Relaxed point defects in TaGeIr (F-43m)

Each is one defect in a periodic cell, named by the atoms that it adds and removes. Nearby atoms may have rearranged, and its site needn't be the most stable one. Unless it was free, the lattice is the bulk crystal's, which may come from another functional.

One interstitial H atom (Ge4HIr4Ta4, net moment 0.7 μB), relaxed in r2SCAN with the lattice free:
13
Lattice="-0.0146 0 6.0518 0 -5.9272 0 6.0665 -5.9272 -6.0665" pbc="T T T"
Ta 6.028 -8.915 -3.08
Ir 4.538 -4.459 -1.536
Ge 5.974 -8.913 0.047
Ge 3.013 -5.933 -0.028
Ta 3.049 -2.987 0.007
Ir 4.531 -7.383 1.49
Ir 1.505 -4.459 1.497
Ge 3.088 -8.913 2.932
Ta 3.01 -5.941 3.011
Ge -0.003 -0.006 3.022
H 1.498 -3.201 4.523
Ir 1.498 -1.549 4.523
Ta -0.015 -0.013 6.035
